Relaxed structures from a DFT study of 3-hexyne adsorbed on amorphous SiO2 with 2.1 OSiMe3 and 2.1 OH per nm²

They can include metastable forms and reference structures, such as a clean host or a free molecule. Learned potentials proposed many of the starting structures, and made any amorphous part.

A slab (C15H46O60Si32), relaxed in r2SCAN+rVV10 with the first 34 atoms held:
153
Lattice="12.0481 0 0 -0.1842 12.0409 0 0 0 38" pbc="T T F"
H 6.495 8.504 5
H 1.397 2.37 5.221
H 5.891 4.253 5.189
H 11.44 11.547 5.236
O 0.269 11.591 5.618
O 0.771 2.226 5.933
O 8.161 3.645 6.092
H 10.633 4.226 6.212
Si 6.606 3.958 6.436
Si 6.571 8.685 6.449
Si 0.771 0.764 6.654
O 7.192 10.182 6.744
H 2.94 4.14 6.884
Si 9.444 3.98 7.027
O 5.941 2.668 7.147
O 7.549 7.546 7.092
O 5.076 8.57 7.086
O 2.237 0.405 7.21
O 6.488 5.182 7.481
O 9.145 0.083 7.704
O 11.695 0.874 7.784
O 9.067 5.368 7.81
O 3.884 10.753 7.875
O 9.703 2.679 7.951
Si 7.654 6.183 7.968
Si 7.948 10.878 8
Si 3.326 0.06 8.346
Si 10.2 1.178 8.301
Si 4.285 9.267 8.312
O 8.806 9.659 8.647
O 2.967 8.441 8.835
O 6.863 11.426 9.101
O 5.329 9.28 9.562
O 2.308 11.819 9.685
Si 3.017 4.291 8.325
O 3.035 5.888 8.434
O 4.474 1.161 8.66
Si 5.365 2.513 8.669
O 4.381 3.741 8.995
O 1.802 3.586 9.136
O 7.326 6.422 9.536
Si 2.843 7.011 9.547
O 6.523 2.615 9.818
O 10.326 1.085 9.908
O 1.381 6.76 10.202
Si 9.194 9.474 10.216
O 11.722 3.249 10.531
O 10.67 10.019 10.512
Si 1.288 3.304 10.65
O 4.125 7.018 10.558
O 9.002 7.965 10.719
Si 7.096 11.483 10.701
O 9.034 3.169 10.775
Si 10.444 2.352 10.926
Si 4.959 8.386 10.902
Si 7.602 2.437 11.018
Si 7.663 7.075 10.972
Si 2.001 0.28 11.139
O 7.925 0.856 11.091
O 8.17 10.36 11.104
O 1.949 1.914 11.204
O 0.315 11.813 11.381
O 6.4 7.98 11.49
O 1.669 4.579 11.604
Si 1.133 6.124 11.681
O 5.837 11.278 11.695
O 3.962 9.244 11.833
Si 11.39 10.617 11.829
O 7.957 6.039 12.161
H 4.27 2.898 12.348
H 4.186 5.343 12.322
O 11.675 6.152 12.277
O 2.747 11.602 12.268
O 10.705 1.848 12.431
O 0.191 9.375 12.412
O 7.128 2.796 12.531
O 1.927 7.203 12.609
Si 3.359 10.248 12.944
O 10.312 11.28 12.874
H 5.667 4.85 13.097
C 4.578 4.856 13.22
C 4.068 3.415 13.289
Si 1.149 8.442 13.338
Si 5.942 11.241 13.338
H 8.007 10.37 13.409
Si 10.289 0.743 13.53
H 2.993 3.391 13.468
Si 8.259 6.384 13.747
Si 11.246 6.502 13.833
O 9.741 7.059 13.814
O 7.148 10.27 13.839
O 6.215 0.704 13.88
O 8.745 1.065 13.914
Si 7.332 1.865 13.863
O 2.289 9.453 13.87
O 4.567 10.656 13.927
H 4.556 2.862 14.088
H 7.081 8.308 14.106
C 4.222 5.659 14.377
O 7.17 7.385 14.379
O 0.162 7.719 14.392
O 8.365 5.04 14.605
O 11.472 5.207 14.735
H 1.658 11.894 14.684
H 7.661 4.393 14.758
O 11.182 0.865 14.852
H 10.918 9.76 15.035
O 7.058 2.791 15.149
C 3.907 6.343 15.32
H 1.189 2.933 15.669
C 1.433 11.898 15.751
H 2.106 4.419 15.937
H 4.855 8.88 15.867
H 4.622 1.031 15.996
C 10.805 10.281 15.985
Si 11.646 11.94 16.049
H 2.084 0.749 16.176
H 3.975 2.664 16.219
H 2.663 7.746 16.244
H 9.732 10.4 16.169
H 1.914 11.024 16.195
H 10.18 2.864 16.266
C 1.282 3.808 16.319
Si 11.743 4.773 16.313
C 3.599 7.211 16.444
C 4.684 1.932 16.61
Si 6.412 2.612 16.697
H 9.383 4.362 16.745
C 4.713 8.225 16.726
H 5.83 4.989 16.763
H 11.198 9.62 16.762
C 10.288 3.767 16.87
H 5.658 7.716 16.917
H 0.638 6.957 17.041
H 7.557 0.458 17.091
H 1.553 3.46 17.319
H 3.414 6.601 17.337
H 10.941 6.896 17.293
C 6.384 4.317 17.426
C 11.864 6.314 17.357
C 7.511 1.421 17.608
H 4.359 1.668 17.622
H 7.38 4.734 17.578
H 4.458 8.838 17.592
C 11.513 0.646 17.721
H 8.525 1.813 17.688
H 11.947 1.641 17.814
H 10.376 3.475 17.919
H 10.449 0.708 17.957
H 5.871 4.305 18.392
H -0.029 6.055 18.408
H 11.982 0.007 18.476
H 7.136 1.236 18.617

A slab (C15H46O60Si32), relaxed in r2SCAN+rVV10 with the first 34 atoms held:
153
Lattice="12.0481 0 0 -0.1842 12.0409 0 0 0 38" pbc="T T F"
H 6.495 8.504 5
H 1.397 2.37 5.221
H 5.891 4.253 5.189
H 11.44 11.547 5.236
O 0.269 11.591 5.618
O 0.771 2.226 5.933
O 8.161 3.645 6.092
H 10.633 4.226 6.212
Si 6.606 3.958 6.436
Si 6.571 8.685 6.449
Si 0.771 0.764 6.654
O 7.192 10.182 6.744
H 2.94 4.14 6.884
Si 9.444 3.98 7.027
O 5.941 2.668 7.147
O 7.549 7.546 7.092
O 5.076 8.57 7.086
O 2.237 0.405 7.21
O 6.488 5.182 7.481
O 9.145 0.083 7.704
O 11.695 0.874 7.784
O 9.067 5.368 7.81
O 3.884 10.753 7.875
O 9.703 2.679 7.951
Si 7.654 6.183 7.968
Si 7.948 10.878 8
Si 3.326 0.06 8.346
Si 10.2 1.178 8.301
Si 4.285 9.267 8.312
O 8.806 9.659 8.647
O 2.967 8.441 8.835
O 6.863 11.426 9.101
O 5.329 9.28 9.562
O 2.308 11.819 9.685
Si 3.015 4.293 8.329
O 3.015 5.89 8.45
O 4.473 1.163 8.661
Si 5.367 2.514 8.67
O 4.385 3.746 8.991
O 1.806 3.589 9.152
O 7.323 6.435 9.531
Si 2.843 7.016 9.565
O 6.53 2.616 9.816
O 10.338 1.094 9.907
Si 9.208 9.473 10.209
O 1.396 6.771 10.258
O 10.688 10.021 10.471
O 11.736 3.259 10.561
O 4.135 7.021 10.564
Si 1.305 3.312 10.671
O 9.011 7.966 10.72
Si 7.104 11.475 10.701
O 9.041 3.162 10.799
Si 10.458 2.351 10.936
Si 4.964 8.391 10.905
Si 7.604 2.431 11.022
Si 7.669 7.08 10.968
Si 2.019 0.289 11.142
O 7.93 0.849 11.085
O 8.186 10.357 11.102
O 1.972 1.922 11.22
O 0.339 11.805 11.388
O 6.408 7.984 11.499
O 1.71 4.577 11.634
Si 1.165 6.119 11.735
O 5.851 11.252 11.697
O 3.958 9.241 11.838
Si 11.412 10.598 11.797
O 7.969 6.023 12.135
O 0.204 9.337 12.35
O 2.79 11.633 12.259
O 10.732 1.823 12.43
O 11.719 6.108 12.364
O 7.114 2.766 12.537
O 1.947 7.204 12.674
H 4.399 5.819 12.764
O 10.319 11.241 12.835
Si 3.364 10.267 12.936
H 4.366 4.074 13.042
Si 1.148 8.465 13.349
Si 5.958 11.201 13.34
H 7.99 10.262 13.364
Si 10.311 0.697 13.504
C 4.507 5.045 13.522
Si 8.289 6.288 13.726
O 9.738 7.029 13.818
O 7.147 10.208 13.833
O 6.243 0.662 13.885
O 8.771 1.032 13.896
Si 7.356 1.825 13.856
H 5.524 5.098 13.91
Si 11.26 6.522 13.896
O 2.252 9.528 13.855
O 4.573 10.639 13.932
H 7.009 8.114 14.15
H 2.474 5.11 14.259
O 7.16 7.202 14.429
O 0.132 7.792 14.406
O 8.477 4.901 14.496
C 3.491 5.236 14.649
O 11.224 0.771 14.817
H 7.778 4.286 14.762
O 11.508 5.293 14.886
H 4.093 2.316 15.033
O 7.106 2.727 15.167
H 10.654 9.659 15.204
C 3.596 6.509 15.341
H 3.622 4.437 15.385
H 1.416 11.065 15.582
H 9.208 10.492 15.788
H 4.479 0.87 15.954
C 4.434 1.96 16.007
H 0.638 2.783 15.984
C 3.703 7.542 15.956
C 10.265 10.298 15.997
H 5.879 9.25 16.09
H 3.396 9.596 16.18
Si 11.214 11.888 16.198
H 1.863 3.987 16.394
H 5.717 5.134 16.37
C 0.986 11.601 16.43
H 1.704 0.508 16.534
Si 6.087 2.663 16.506
Si 11.657 4.965 16.509
H 9.617 3.567 16.621
H 3.674 2.229 16.746
C 0.875 3.611 16.656
C 3.859 8.767 16.723
H 10.307 9.725 16.928
H 1.148 6.838 16.988
C 5.325 9.103 17.017
C 5.999 4.406 17.135
H 9.28 5.23 17.095
C 10.008 4.421 17.178
H 7.098 0.565 17.346
H 11.519 7.321 17.269
H 1.176 11.006 17.327
H 9.624 1.007 17.445
C 0.186 6.503 17.386
H 6.97 4.708 17.534
C 10.679 0.795 17.625
H 5.807 8.293 17.567
H 5.391 10.017 17.61
H 0.929 3.223 17.677
H 3.307 8.669 17.664
C 6.859 1.543 17.773
H 11.188 1.744 17.792
H 5.268 4.488 17.944
H 7.774 1.971 18.188
H 10.095 4.14 18.231
H 10.745 0.207 18.544
H 0.305 6.312 18.456
H 6.165 1.376 18.601

A slab (C15H46O60Si32), relaxed in r2SCAN+rVV10 with the first 34 atoms held:
153
Lattice="12.0481 0 0 -0.1842 12.0409 0 0 0 38" pbc="T T F"
H 6.495 8.504 5
H 1.397 2.37 5.221
H 5.891 4.253 5.189
H 11.44 11.547 5.236
O 0.269 11.591 5.618
O 0.771 2.226 5.933
O 8.161 3.645 6.092
H 10.633 4.226 6.212
Si 6.606 3.958 6.436
Si 6.571 8.685 6.449
Si 0.771 0.764 6.654
O 7.192 10.182 6.744
H 2.94 4.14 6.884
Si 9.444 3.98 7.027
O 5.941 2.668 7.147
O 7.549 7.546 7.092
O 5.076 8.57 7.086
O 2.237 0.405 7.21
O 6.488 5.182 7.481
O 9.145 0.083 7.704
O 11.695 0.874 7.784
O 9.067 5.368 7.81
O 3.884 10.753 7.875
O 9.703 2.679 7.951
Si 7.654 6.183 7.968
Si 7.948 10.878 8
Si 3.326 0.06 8.346
Si 10.2 1.178 8.301
Si 4.285 9.267 8.312
O 8.806 9.659 8.647
O 2.967 8.441 8.835
O 6.863 11.426 9.101
O 5.329 9.28 9.562
O 2.308 11.819 9.685
Si 3.013 4.298 8.331
O 3.022 5.894 8.465
O 4.473 1.162 8.66
Si 5.365 2.515 8.666
O 4.378 3.741 8.989
O 1.797 3.611 9.159
O 7.3 6.468 9.512
Si 2.857 7.023 9.576
O 6.537 2.63 9.791
O 10.352 1.101 9.904
Si 9.175 9.471 10.22
O 1.415 6.792 10.286
O 10.658 10.013 10.475
O 11.732 3.277 10.572
O 4.133 7.038 10.59
Si 1.299 3.32 10.676
O 8.997 7.963 10.749
Si 7.091 11.503 10.704
O 9.047 3.164 10.791
Si 10.46 2.353 10.941
Si 4.98 8.397 10.922
O 7.96 0.867 11.03
Si 7.604 2.442 11.001
Si 7.664 7.056 10.963
Si 1.996 0.3 11.126
O 8.142 10.349 11.112
O 1.973 1.933 11.217
O 0.301 11.844 11.313
O 6.412 7.947 11.527
O 1.702 4.578 11.657
Si 1.173 6.122 11.746
O 5.836 11.363 11.717
Si 11.431 10.61 11.757
O 4.005 9.263 11.878
O 7.988 5.881 12.001
O 0.32 9.381 12.239
O 11.705 6.147 12.329
O 2.719 11.615 12.259
O 10.775 1.79 12.418
O 7.06 2.774 12.492
O 1.935 7.175 12.743
O 10.38 11.205 12.86
Si 3.361 10.293 12.952
H 7.815 10.158 13.229
Si 1.15 8.5 13.313
Si 5.926 11.335 13.371
Si 10.282 0.67 13.469
O 9.277 4.243 13.538
Si 8.54 5.695 13.512
O 8.724 0.981 13.733
Si 7.382 1.891 13.839
O 9.672 6.838 13.847
Si 11.258 6.558 13.86
O 2.284 9.497 13.883
O 7.107 10.346 13.856
O 4.529 10.764 13.942
O 6.195 0.79 13.952
H 9.847 4.084 14.298
O 0.022 7.908 14.321
H 1.956 3.489 14.439
O 7.338 5.85 14.571
O 11.09 0.798 14.854
O 11.614 5.388 14.906
H 5.425 8.513 15.118
H 0.614 2.611 15.174
O 7.393 2.774 15.167
H 2.642 6.345 15.232
H 7.406 6.581 15.214
H 4.407 3.529 15.266
C 1.416 3.325 15.376
H 5.245 5.054 15.559
H -0.135 9.949 15.645
H 8.858 10.593 15.745
C 4.982 4.094 16.003
Si 0.735 4.932 16.007
H 2.112 2.867 16.082
C 2.05 6.246 16.145
H 1.06 11.151 16.142
C 5.515 8.366 16.199
Si 10.993 0.014 16.322
H 8.535 0.084 16.431
H 1.612 7.219 16.38
H 4.916 7.483 16.446
C 0.073 10.739 16.368
Si 6.494 3.142 16.509
C 6.912 8.113 16.515
H 10.081 8.446 16.456
C 9.104 11.336 16.506
H 3.931 9.773 16.632
H 5.357 0.954 16.655
H 5.551 10.479 16.677
H 9.804 6.746 16.759
C 8.082 7.933 16.759
H 4.332 4.267 16.864
C 4.965 9.594 16.929
H 2.737 5.987 16.953
H 7.971 5.02 17.131
C 9.492 7.752 17.065
C 5.958 1.559 17.337
H 0.123 10.274 17.357
H 8.985 10.856 17.481
H 0.211 1.759 17.557
H 10.518 2.044 17.641
C 7.609 4.121 17.633
H 10.96 4.264 17.555
C 11.914 4.785 17.648
H 6.804 0.952 17.668
C 11.288 1.271 17.658
H 8.472 3.525 17.943
H 5.007 9.454 18.009
H 11.713 5.776 18.06
H 5.347 1.777 18.217
H 0.469 4.241 18.379
H 7.083 4.435 18.538
C 9.806 7.958 18.549
H 11.254 0.793 18.64
H 10.88 7.877 18.726
H 9.478 8.943 18.881
H 9.297 7.21 19.159

A slab (C15H46O60Si32), relaxed in r2SCAN+rVV10 with the first 34 atoms held:
153
Lattice="12.0481 0 0 -0.1842 12.0409 0 0 0 38" pbc="T T F"
H 6.495 8.504 5
H 1.397 2.37 5.221
H 5.891 4.253 5.189
H 11.44 11.547 5.236
O 0.269 11.591 5.618
O 0.771 2.226 5.933
O 8.161 3.645 6.092
H 10.633 4.226 6.212
Si 6.606 3.958 6.436
Si 6.571 8.685 6.449
Si 0.771 0.764 6.654
O 7.192 10.182 6.744
H 2.94 4.14 6.884
Si 9.444 3.98 7.027
O 5.941 2.668 7.147
O 7.549 7.546 7.092
O 5.076 8.57 7.086
O 2.237 0.405 7.21
O 6.488 5.182 7.481
O 9.145 0.083 7.704
O 11.695 0.874 7.784
O 9.067 5.368 7.81
O 3.884 10.753 7.875
O 9.703 2.679 7.951
Si 7.654 6.183 7.968
Si 7.948 10.878 8
Si 3.326 0.06 8.346
Si 10.2 1.178 8.301
Si 4.285 9.267 8.312
O 8.806 9.659 8.647
O 2.967 8.441 8.835
O 6.863 11.426 9.101
O 5.329 9.28 9.562
O 2.308 11.819 9.685
Si 3.015 4.298 8.332
O 3.015 5.894 8.459
O 4.472 1.163 8.661
Si 5.365 2.514 8.666
O 4.385 3.746 8.99
O 1.806 3.604 9.164
O 7.322 6.441 9.529
Si 2.848 7.02 9.575
O 6.538 2.612 9.799
O 10.34 1.095 9.907
Si 9.204 9.474 10.209
O 1.407 6.782 10.283
O 10.684 10.027 10.46
O 11.742 3.257 10.57
O 4.138 7.024 10.575
Si 1.31 3.321 10.684
O 9.014 7.966 10.723
Si 7.101 11.476 10.7
O 9.046 3.162 10.794
Si 10.461 2.35 10.94
Si 4.967 8.394 10.911
Si 7.608 2.428 11.005
Si 7.672 7.079 10.967
Si 2.013 0.299 11.137
O 7.938 0.847 11.078
O 8.177 10.352 11.103
O 1.988 1.932 11.222
O 0.32 11.844 11.359
O 6.412 7.982 11.505
O 1.7 4.582 11.657
O 5.843 11.263 11.691
Si 1.164 6.127 11.758
O 3.962 9.244 11.848
Si 11.413 10.624 11.773
O 7.978 6.006 12.118
O 0.251 9.383 12.304
O 2.76 11.624 12.262
O 10.729 1.826 12.437
O 11.708 6.144 12.365
O 7.096 2.765 12.508
O 1.938 7.205 12.716
O 10.315 11.247 12.815
Si 3.355 10.271 12.944
Si 1.135 8.496 13.336
H 7.942 10.211 13.297
Si 5.945 11.21 13.336
Si 10.293 0.695 13.5
H 4.395 3.03 13.634
Si 8.312 6.21 13.711
Si 7.34 1.834 13.835
H 5.047 4.664 13.821
O 9.718 7.022 13.834
O 7.129 10.209 13.818
O 6.222 0.675 13.874
O 8.753 1.047 13.887
Si 11.258 6.561 13.902
O 2.263 9.516 13.878
O 4.561 10.656 13.934
H 6.98 7.961 14.229
C 4.562 3.839 14.351
O 8.589 4.805 14.416
O 0.08 7.874 14.384
O 7.128 7.034 14.452
H 3.582 4.191 14.676
H 7.927 4.177 14.744
O 11.182 0.739 14.831
O 11.586 5.353 14.889
O 7.077 2.756 15.136
H 10.319 9.652 15.233
H 2.009 5.857 15.285
H 2.9 7.368 15.483
H 8.903 10.665 15.559
H 0.477 2.624 15.719
Si 5.595 3.26 15.787
H 1.108 10.757 15.835
C 9.886 10.368 15.934
H 4.55 1.024 15.977
H 1.896 3.637 16.007
C 2.537 6.478 16.006
Si 10.967 11.854 16.227
H 3.432 5.934 16.324
C 0.902 3.384 16.378
H 6.378 5.522 16.437
H 9.738 3.619 16.497
Si 11.836 4.876 16.463
C 0.678 11.398 16.609
H 1.487 0.25 16.689
C 4.81 1.827 16.669
H 9.718 9.842 16.876
C 6.04 4.625 16.963
C 10.174 4.382 17.144
H 3.893 2.152 17.168
H 9.479 5.224 17.166
C 1.697 6.86 17.191
H 9.412 1.182 17.332
H 2.465 8.831 17.311
H 5.477 1.417 17.432
H 1.027 2.947 17.373
C 0.533 6.251 17.502
C 10.412 0.83 17.597
H 6.841 4.301 17.633
H 5.183 4.9 17.582
H 10.149 7.54 17.575
H 0.743 10.858 17.558
H 11.021 1.702 17.837
H 4.393 7.367 17.896
C 2.301 7.987 17.992
H 11.379 8.693 18.063
H 10.244 3.97 18.153
C 10.82 7.815 18.393
H 10.323 0.222 18.502
C 3.637 7.615 18.642
C 11.78 6.671 18.72
H 1.611 8.339 18.759
H 11.202 5.825 19.1
H 4.022 8.447 19.235
H 3.52 6.753 19.303
H 10.209 8.093 19.255
H 0.391 6.968 19.539

A slab (C9H36O60Si32), relaxed in r2SCAN+rVV10 with the first 34 atoms held:
137
Lattice="12.0481 0 0 -0.1842 12.0409 0 0 0 31" pbc="T T F"
H 6.495 8.504 5
H 1.397 2.37 5.221
H 5.891 4.253 5.189
H 11.44 11.547 5.236
O 0.269 11.591 5.618
O 0.771 2.226 5.933
O 8.161 3.645 6.092
H 10.633 4.226 6.212
Si 6.606 3.958 6.436
Si 6.571 8.685 6.449
Si 0.771 0.764 6.654
O 7.192 10.182 6.744
H 2.94 4.14 6.884
Si 9.444 3.98 7.027
O 5.941 2.668 7.147
O 7.549 7.546 7.092
O 5.076 8.57 7.086
O 2.237 0.405 7.21
O 6.488 5.182 7.481
O 9.145 0.083 7.704
O 11.695 0.874 7.784
O 9.067 5.368 7.81
O 3.884 10.753 7.875
O 9.703 2.679 7.951
Si 7.654 6.183 7.968
Si 7.948 10.878 8
Si 3.326 0.06 8.346
Si 10.2 1.178 8.301
Si 4.285 9.267 8.312
O 8.806 9.659 8.647
O 2.967 8.441 8.835
O 6.863 11.426 9.101
O 5.329 9.28 9.562
O 2.308 11.819 9.685
Si 3.015 4.296 8.33
O 3.023 5.893 8.449
O 4.473 1.162 8.661
Si 5.366 2.514 8.669
O 4.384 3.744 8.99
O 1.806 3.603 9.161
O 7.323 6.434 9.531
Si 2.856 7.016 9.566
O 6.53 2.615 9.813
O 10.329 1.088 9.907
Si 9.205 9.471 10.21
O 1.411 6.779 10.264
O 10.687 10.015 10.469
O 11.733 3.248 10.555
O 4.143 7.019 10.568
Si 1.3 3.314 10.677
O 9.009 7.963 10.722
Si 7.103 11.475 10.7
O 9.039 3.161 10.793
Si 10.453 2.346 10.934
Si 4.965 8.392 10.906
Si 7.602 2.432 11.02
Si 7.665 7.079 10.968
Si 2.012 0.292 11.139
O 7.924 0.85 11.09
O 8.187 10.359 11.102
O 1.979 1.926 11.221
O 0.32 11.834 11.361
O 6.411 7.993 11.496
O 1.677 4.578 11.651
Si 1.153 6.127 11.733
O 5.846 11.248 11.691
O 3.953 9.239 11.838
Si 11.415 10.613 11.781
O 7.952 6.019 12.138
O 11.681 6.181 12.298
O 0.253 9.374 12.317
O 2.757 11.616 12.267
O 10.722 1.823 12.431
O 7.116 2.775 12.534
O 1.936 7.182 12.707
O 10.323 11.24 12.831
Si 3.359 10.261 12.943
Si 1.144 8.475 13.334
H 7.984 10.269 13.342
Si 5.954 11.206 13.335
Si 10.302 0.695 13.503
Si 8.261 6.313 13.727
Si 11.23 6.565 13.839
O 9.705 7.064 13.804
O 7.15 10.221 13.828
O 6.232 0.671 13.867
O 8.763 1.033 13.898
Si 7.348 1.828 13.853
O 2.274 9.492 13.875
O 4.572 10.641 13.928
H 7.032 8.171 14.158
O 7.12 7.239 14.398
O 0.09 7.835 14.375
O 8.462 4.953 14.541
H 7.789 4.28 14.721
O 11.217 0.768 14.814
O 11.519 5.311 14.779
O 7.104 2.738 15.157
H 4.892 4.858 15.216
H 10.591 9.684 15.218
H 4.053 1.845 15.271
H 0.703 2.688 15.572
H 1.379 10.954 15.613
H 2.013 3.867 15.703
H 9.168 10.533 15.835
C 10.226 10.324 16.023
C 4.58 1.746 16.222
C 1.1 3.502 16.181
C 5.347 4.704 16.199
Si 11.209 11.896 16.202
H 4.915 0.711 16.308
Si 11.912 4.883 16.33
H 6.135 5.452 16.312
H 1.723 0.465 16.435
Si 5.974 2.965 16.384
C 0.976 11.57 16.418
H 9.855 3.562 16.627
H 1.55 6.664 16.709
H 10.28 9.743 16.948
H 3.857 1.933 17.022
H 4.58 4.911 16.95
H 1.378 3.098 17.158
C 10.337 4.373 17.175
H 9.638 5.213 17.194
C 0.632 6.34 17.204
H -0.046 7.195 17.233
H 1.168 11.046 17.358
H 9.696 1.146 17.462
C 10.731 0.843 17.632
H 11.319 1.746 17.802
C 6.878 2.718 17.988
H 7.222 1.686 18.092
H 7.749 3.373 18.06
H 10.509 4.045 18.203
H 0.882 6.076 18.235
H 10.759 0.247 18.548
H 6.223 2.934 18.835
